Relaxed surfaces of Si2Cu7 (Cmcm)

Miller indices refer to the conventional cell with roughly a = 7.6 Å, b = 4.4 Å, c = 12.5 Å. A slab's termination, or an adsorbate's site, needn't be the most stable one. Unless it was free, the lattice is the bulk crystal's, which may come from another functional.

A (001) slab (14 Cu and 4 Si atoms), relaxed in r2SCAN:
18
Lattice="4.3989 0 0 2.1666 3.8284 0 0 0 24.513" pbc="T T F"
Si 4.036 0.623 7.099
Cu 1.811 1.924 7.063
Cu 3.999 3.2 7.063
Cu 2.564 0.673 9.139
Cu 4.717 1.928 9.139
Cu 2.503 3.251 9.163
Si 4.005 0.676 11.147
Cu 1.802 1.962 11.23
Cu 3.97 3.227 11.23
Cu 2.595 0.602 13.283
Cu 4.764 1.866 13.283
Si 2.56 3.153 13.366
Cu 4.062 0.577 15.35
Cu 1.848 1.9 15.374
Cu 4.002 3.156 15.374
Cu 2.566 0.629 17.45
Cu 4.754 1.905 17.45
Si 2.53 3.205 17.414

A (001) slab with H added as an adsorbate (42 Cu, 1 H and 12 Si atoms), relaxed in r2SCAN with the first 27 atoms held:
55
Lattice="6.5655 3.8284 0 -0.0657 7.6568 0 0 0 24.513" pbc="T T F"
Cu 1.811 1.924 5.813
Cu 3.999 3.2 5.813
Si 1.803 4.451 5.849
Si 6.202 4.451 5.849
Cu 3.978 5.752 5.813
Cu 1.767 7.028 5.813
Cu 6.166 7.028 5.813
Si 3.97 8.28 5.849
Cu 6.144 9.58 5.813
Cu 0.318 1.928 7.889
Cu 2.503 3.251 7.913
Cu 0.331 4.501 7.889
Cu 4.73 4.501 7.889
Cu 2.485 5.757 7.889
Cu 0.271 7.08 7.913
Cu 4.67 7.08 7.913
Cu 2.498 8.329 7.889
Cu 4.652 9.585 7.889
Si 1.773 4.504 9.897
Si 6.172 4.504 9.897
Si 3.939 8.332 9.897
Cu 1.802 1.962 9.98
Cu 3.97 3.227 9.98
Cu 3.969 5.791 9.98
Cu 1.738 7.055 9.98
Cu 6.137 7.055 9.98
Cu 6.135 9.619 9.98
Cu 0.381 1.853 12.039
Cu 0.363 4.423 12.027
Cu 4.765 4.409 12.039
Cu 2.537 5.691 12.027
Si 2.564 3.148 12.106
Si 0.336 6.968 12.122
Si 4.724 6.986 12.114
Cu 2.535 8.246 12.051
Cu 4.706 9.512 12.051
Cu 1.829 4.407 14.07
Cu 6.241 4.384 14.089
Cu 4.028 5.709 14.105
Cu 6.179 6.963 14.105
Cu 4.006 8.217 14.125
Cu 1.869 1.887 14.156
Cu 4.003 3.131 14.156
Cu 1.781 6.967 14.158
Cu 6.19 9.538 14.158
Si 4.732 6.973 16.147
Cu 0.355 1.875 16.19
Si 2.525 3.215 16.167
Cu 0.356 4.422 16.217
Cu 4.759 4.443 16.19
Cu 2.542 5.697 16.217
Si 0.314 7.005 16.179
Cu 2.525 8.233 16.272
Cu 4.722 9.514 16.272
H 3.263 1.948 17.145

A (001) slab with H added as an adsorbate (42 Cu, 1 H and 12 Si atoms), relaxed in r2SCAN with the first 27 atoms held:
55
Lattice="6.5655 3.8284 0 -0.0657 7.6568 0 0 0 24.513" pbc="T T F"
Cu 1.811 1.924 5.813
Cu 3.999 3.2 5.813
Si 1.803 4.451 5.849
Si 6.202 4.451 5.849
Cu 3.978 5.752 5.813
Cu 1.767 7.028 5.813
Cu 6.166 7.028 5.813
Si 3.97 8.28 5.849
Cu 6.144 9.58 5.813
Cu 0.318 1.928 7.889
Cu 2.503 3.251 7.913
Cu 0.331 4.501 7.889
Cu 4.73 4.501 7.889
Cu 2.485 5.757 7.889
Cu 0.271 7.08 7.913
Cu 4.67 7.08 7.913
Cu 2.498 8.329 7.889
Cu 4.652 9.585 7.889
Si 1.773 4.504 9.897
Si 6.172 4.504 9.897
Si 3.939 8.332 9.897
Cu 1.802 1.962 9.98
Cu 3.97 3.227 9.98
Cu 3.969 5.791 9.98
Cu 1.738 7.055 9.98
Cu 6.137 7.055 9.98
Cu 6.135 9.619 9.98
Cu 0.37 1.86 12.032
Cu 0.369 4.431 12.029
Cu 4.759 4.429 12.037
Cu 2.533 5.689 12.039
Cu 2.531 8.258 12.039
Cu 4.698 9.517 12.04
Si 2.553 3.154 12.125
Si 0.318 6.981 12.099
Si 4.715 6.98 12.11
Cu 1.853 1.893 14.142
Cu 4.004 3.155 14.125
Cu 1.831 4.407 14.113
Cu 6.231 4.413 14.097
Cu 4.006 5.726 14.144
Cu 1.757 6.98 14.118
Cu 6.162 6.982 14.087
Cu 3.986 8.23 14.118
Cu 6.183 9.549 14.128
Cu 0.339 1.917 16.181
Si 2.539 3.205 16.17
Cu 0.327 4.441 16.178
Cu 4.721 4.462 16.236
Cu 2.537 5.724 16.237
Si 0.199 7.039 16.157
Si 4.732 7.032 16.153
Cu 2.516 8.288 16.238
Cu 4.679 9.554 16.228
H 1.662 7.007 17.097

A (001) slab with H added as an adsorbate (42 Cu, 1 H and 12 Si atoms), relaxed in r2SCAN with the first 27 atoms held:
55
Lattice="6.5655 3.8284 0 -0.0657 7.6568 0 0 0 24.513" pbc="T T F"
Cu 1.811 1.924 5.813
Cu 3.999 3.2 5.813
Si 1.803 4.451 5.849
Si 6.202 4.451 5.849
Cu 3.978 5.752 5.813
Cu 1.767 7.028 5.813
Cu 6.166 7.028 5.813
Si 3.97 8.28 5.849
Cu 6.144 9.58 5.813
Cu 0.318 1.928 7.889
Cu 2.503 3.251 7.913
Cu 0.331 4.501 7.889
Cu 4.73 4.501 7.889
Cu 2.485 5.757 7.889
Cu 0.271 7.08 7.913
Cu 4.67 7.08 7.913
Cu 2.498 8.329 7.889
Cu 4.652 9.585 7.889
Si 1.773 4.504 9.897
Si 6.172 4.504 9.897
Si 3.939 8.332 9.897
Cu 1.802 1.962 9.98
Cu 3.97 3.227 9.98
Cu 3.969 5.791 9.98
Cu 1.738 7.055 9.98
Cu 6.137 7.055 9.98
Cu 6.135 9.619 9.98
Cu 0.359 1.852 12.022
Cu 0.378 4.419 12.037
Cu 4.768 4.416 12.047
Cu 2.533 5.684 12.047
Cu 2.538 8.238 12.018
Cu 4.697 9.523 12.034
Si 2.569 3.155 12.109
Si 0.337 6.985 12.121
Si 4.726 6.979 12.105
Cu 1.843 1.862 14.074
Cu 1.844 4.392 14.128
Cu 6.229 4.397 14.124
Cu 4.022 5.716 14.136
Cu 6.171 6.973 14.102
Cu 4.002 8.223 14.077
Cu 6.187 9.551 14.105
Cu 3.998 3.154 14.154
Cu 1.778 6.969 14.155
Si 4.713 7.073 16.141
Cu 0.364 1.914 16.206
Si 2.508 3.157 16.154
Cu 0.328 4.467 16.181
Si 0.301 7.038 16.179
Cu 2.508 8.306 16.208
Cu 4.709 9.554 16.19
Cu 4.76 4.476 16.257
Cu 2.533 5.77 16.258
H 3.215 4.402 17.14

A (001) slab with H added as an adsorbate (42 Cu, 1 H and 12 Si atoms), relaxed in r2SCAN with the first 27 atoms held:
55
Lattice="6.5655 3.8284 0 -0.0657 7.6568 0 0 0 24.513" pbc="T T F"
Cu 1.811 1.924 5.813
Cu 3.999 3.2 5.813
Si 1.803 4.451 5.849
Si 6.202 4.451 5.849
Cu 3.978 5.752 5.813
Cu 1.767 7.028 5.813
Cu 6.166 7.028 5.813
Si 3.97 8.28 5.849
Cu 6.144 9.58 5.813
Cu 0.318 1.928 7.889
Cu 2.503 3.251 7.913
Cu 0.331 4.501 7.889
Cu 4.73 4.501 7.889
Cu 2.485 5.757 7.889
Cu 0.271 7.08 7.913
Cu 4.67 7.08 7.913
Cu 2.498 8.329 7.889
Cu 4.652 9.585 7.889
Si 1.773 4.504 9.897
Si 6.172 4.504 9.897
Si 3.939 8.332 9.897
Cu 1.802 1.962 9.98
Cu 3.97 3.227 9.98
Cu 3.969 5.791 9.98
Cu 1.738 7.055 9.98
Cu 6.137 7.055 9.98
Cu 6.135 9.619 9.98
Cu 0.377 1.852 12.041
Cu 0.377 4.413 12.034
Cu 4.768 4.412 12.04
Cu 2.539 5.674 12.033
Cu 2.536 8.25 12.035
Cu 4.702 9.512 12.034
Si 0.33 6.977 12.088
Si 4.725 6.985 12.086
Si 2.566 3.141 12.17
Cu 1.84 4.388 14.149
Cu 6.241 4.384 14.087
Cu 4.029 5.718 14.1
Cu 1.777 6.963 14.097
Cu 6.17 6.967 14.1
Cu 4.011 8.21 14.086
Cu 6.196 9.54 14.097
Cu 1.861 1.884 14.17
Cu 4.01 3.137 14.167
Si 0.316 7.006 16.15
Cu 0.347 1.882 16.171
Cu 0.334 4.441 16.179
Cu 4.755 4.451 16.169
Cu 2.537 5.724 16.179
Si 4.711 7.011 16.172
Cu 2.516 8.24 16.176
Cu 4.72 9.526 16.174
Si 2.55 3.176 16.377
H 2.584 3.085 17.886
